Relaxed structures: Fm-3m Ir2P(100) on Fm-3m TiC(100)

5 cells of Ir2P(100) on 8 of TiC(100), with [031] along [001]; the film is strained by −1.1% and −1.1% in the plane and +0.5% along its normal. The learned potential PET-MAD placed the film on the substrate, for up to three pairs of terminations. DFT then relaxed up to 6 Å on each side of the interface, with the rest of the substrate held and the rest of the film rigid, and the same atoms of each slab alone.

The interface (48 C, 50 Ir, 25 P and 48 Ti atoms), relaxed in r2SCAN+rVV10:
171
Lattice="6.1178 6.1178 0 -6.1178 6.1178 0 0 0 38.4" pbc="T T F"
C -0.001 0 6.569
C -3.06 3.059 6.569
C -0.001 3.059 6.569
C 3.058 3.059 6.569
C -3.06 6.118 6.569
C -0.001 6.118 6.569
C 3.058 6.118 6.569
C -0.001 9.177 6.569
Ti -1.531 1.53 6.67
Ti 1.528 1.53 6.67
Ti -4.59 4.589 6.67
Ti -1.531 4.589 6.67
Ti 1.528 4.589 6.67
Ti 4.587 4.589 6.67
Ti -1.531 7.648 6.67
Ti 1.528 7.648 6.67
C 1.528 1.529 8.743
C -1.531 4.588 8.743
C 1.528 4.588 8.743
C 4.587 4.588 8.743
C -1.531 7.647 8.743
C 1.528 7.647 8.743
C 4.587 7.647 8.743
C 1.528 10.706 8.743
Ti -0.001 0.002 8.759
Ti -3.06 3.061 8.759
Ti -0.001 3.061 8.759
Ti 3.058 3.061 8.759
Ti -3.06 6.12 8.759
Ti -0.001 6.12 8.759
Ti 3.058 6.12 8.759
Ti -0.001 9.178 8.759
C 0 -0.001 10.896
Ti -1.53 1.532 10.904
Ti 1.528 1.532 10.904
C -3.059 3.058 10.896
C 0 3.058 10.896
C 3.059 3.058 10.896
Ti -4.589 4.591 10.904
Ti -1.53 4.591 10.904
Ti 1.528 4.591 10.904
Ti 4.587 4.591 10.904
C -3.059 6.117 10.896
C 0 6.117 10.896
C 3.058 6.117 10.896
Ti -1.53 7.65 10.904
Ti 1.528 7.649 10.904
C 0 9.176 10.896
Ti -0.001 3.059 13.056
Ti 3.06 3.062 13.056
C -4.591 4.591 13.068
C -1.533 4.589 13.062
C 1.529 4.591 13.062
C 4.585 4.587 13.068
Ti -6.116 6.116 13.056
Ti -3.06 6.118 13.056
Ti -0.003 6.12 13.056
Ti 3.058 6.118 13.056
C -4.587 7.647 13.062
C -1.528 7.645 13.068
C 1.531 7.65 13.068
C 4.587 7.645 13.062
Ti -0.001 9.177 13.07
Ti 3.056 9.175 13.056
Ti -1.517 1.519 15.198
Ti 1.539 1.543 15.198
C -0.001 3.059 15.205
Ti -1.54 4.576 15.198
Ti 1.516 4.599 15.198
C -3.059 6.118 15.235
C 0.001 6.121 15.199
C 3.058 6.118 15.235
C 6.115 6.115 15.199
Ti -1.512 7.647 15.215
Ti 1.53 7.665 15.215
C -3.057 9.175 15.199
C -0.001 9.177 15.231
C 3.055 9.178 15.199
Ti -1.531 10.689 15.215
Ti 1.511 10.707 15.215
Ti 0.005 0.017 17.27
Ti -3.042 3.054 17.269
Ti -0.001 3.058 17.29
Ti 3.04 3.064 17.27
Ti -3.059 6.118 17.315
Ti -0.006 6.1 17.269
Ti 3.058 6.119 17.314
C -1.499 1.501 17.392
C 1.557 1.56 17.392
C -1.559 4.557 17.393
C 1.497 4.617 17.392
C -1.479 7.599 17.427
C 1.577 7.698 17.427
Ti -0.001 9.176 17.399
C -1.578 10.655 17.427
C 1.478 10.754 17.427
Ir -0.886 1.324 19.396
Ir 1.733 2.171 19.395
Ir -1.733 3.942 19.396
Ir 0.885 4.79 19.395
Ir -0.696 7.341 19.454
Ir 1.834 8.478 19.454
Ir -1.833 9.87 19.454
Ir 0.696 11.008 19.454
Ir -3.058 6.115 19.915
Ir 3.059 6.114 19.915
P 0 3.056 20.832
P -3.666 4.126 20.904
P 5.048 5.509 20.904
P 1.07 6.721 20.904
P -2.453 8.105 20.904
Ir -0.6 1.217 22.278
Ir 1.839 2.457 22.278
Ir -1.839 3.655 22.278
Ir 0.599 4.895 22.278
Ir -0.666 7.359 22.296
Ir 1.815 8.508 22.296
Ir -1.815 9.84 22.296
Ir 0.666 10.989 22.296
Ir -3.059 6.115 22.47
Ir 3.059 6.115 22.47
P 2.439 4.263 23.719
P -1.207 5.495 23.719
P -4.911 6.734 23.719
P 3.678 7.967 23.719
P 0 9.174 23.706
Ir -0.612 1.22 25.107
Ir 1.835 2.444 25.107
Ir -1.835 3.668 25.107
Ir 0.612 4.891 25.107
Ir -3.059 6.115 25.107
Ir 3.059 6.115 25.107
Ir -0.612 7.338 25.107
Ir 1.835 8.562 25.107
Ir -1.835 9.785 25.107
Ir 0.612 11.009 25.107
P 0 3.056 26.496
P -3.671 4.279 26.496
P 4.894 5.503 26.496
P 1.223 6.726 26.496
P -2.447 7.95 26.496
Ir -0.61 1.22 27.867
Ir 1.837 2.444 27.867
Ir -1.834 3.667 27.867
Ir 0.613 4.89 27.867
Ir -3.057 6.114 27.867
Ir 3.061 6.114 27.867
Ir -0.61 7.338 27.867
Ir 1.837 8.561 27.867
Ir -1.834 9.785 27.867
Ir 0.613 11.009 27.867
P 2.449 4.28 29.264
P -1.222 5.504 29.264
P -4.893 6.728 29.264
P 3.672 7.951 29.264
P 0.001 9.175 29.264
Ir -0.61 1.22 30.645
Ir 1.836 2.444 30.643
Ir -1.834 3.667 30.643
Ir 0.613 4.891 30.645
Ir -3.057 6.115 30.645
Ir 3.06 6.114 30.643
Ir -0.611 7.338 30.643
Ir 1.837 8.562 30.645
Ir -1.834 9.785 30.645
Ir 0.613 11.009 30.643
P 0 3.055 31.919
P -3.671 4.279 31.919
P 4.894 5.502 31.919
P 1.224 6.726 31.919
P -2.447 7.949 31.919

The strained slab of Fm-3m Ir2P(100) alone (50 Ir and 25 P atoms), relaxed in r2SCAN+rVV10:
75
Lattice="6.1178 6.1178 0 -6.1178 6.1178 0 0 0 25.6" pbc="T T F"
Ir -0.609 1.212 6.647
Ir 1.839 2.438 6.648
Ir -1.834 3.664 6.647
Ir 0.616 4.884 6.648
Ir -3.057 6.109 6.648
Ir 3.061 6.109 6.648
Ir -0.611 7.332 6.648
Ir 1.839 8.554 6.648
Ir -1.832 9.778 6.648
Ir 0.613 11.003 6.648
P 0 3.048 7.934
P -3.671 4.272 7.935
P 4.894 5.496 7.936
P 1.223 6.72 7.935
P -2.447 7.943 7.936
Ir -0.614 1.213 9.362
Ir 1.833 2.436 9.362
Ir -1.837 3.659 9.362
Ir 0.61 4.883 9.362
Ir -3.061 6.107 9.362
Ir 3.057 6.107 9.362
Ir -0.613 7.33 9.362
Ir 1.833 8.554 9.362
Ir -1.837 9.778 9.362
Ir 0.61 11.001 9.362
P 2.444 4.271 10.739
P -1.226 5.495 10.739
P -4.897 6.718 10.739
P 3.668 7.942 10.739
P -0.003 9.165 10.74
Ir -0.615 1.212 12.116
Ir 1.832 2.436 12.116
Ir -1.839 3.659 12.116
Ir 0.609 4.883 12.116
Ir -3.062 6.107 12.116
Ir 3.056 6.107 12.116
Ir -0.615 7.33 12.116
Ir 1.832 8.554 12.116
Ir -1.838 9.777 12.116
Ir 0.609 11.001 12.116
P -0.003 3.048 13.506
P -3.674 4.271 13.506
P 4.891 5.495 13.506
P 1.22 6.718 13.506
P -2.45 7.942 13.506
Ir -0.613 1.211 14.877
Ir 1.834 2.436 14.876
Ir -1.837 3.659 14.876
Ir 0.61 4.882 14.877
Ir -3.06 6.106 14.877
Ir 3.058 6.106 14.876
Ir -0.613 7.33 14.876
Ir 1.834 8.553 14.877
Ir -1.837 9.776 14.877
Ir 0.61 11 14.876
P 2.446 4.272 16.273
P -1.225 5.496 16.273
P -4.896 6.719 16.273
P 3.669 7.943 16.273
P -0.002 9.166 16.273
Ir -0.613 1.212 17.654
Ir 1.833 2.436 17.653
Ir -1.837 3.659 17.653
Ir 0.61 4.883 17.654
Ir -3.06 6.107 17.654
Ir 3.057 6.106 17.653
Ir -0.614 7.33 17.653
Ir 1.834 8.554 17.654
Ir -1.837 9.777 17.654
Ir 0.61 11 17.653
P -0.003 3.047 18.928
P -3.673 4.27 18.928
P 4.891 5.494 18.928
P 1.221 6.717 18.928
P -2.45 7.941 18.928
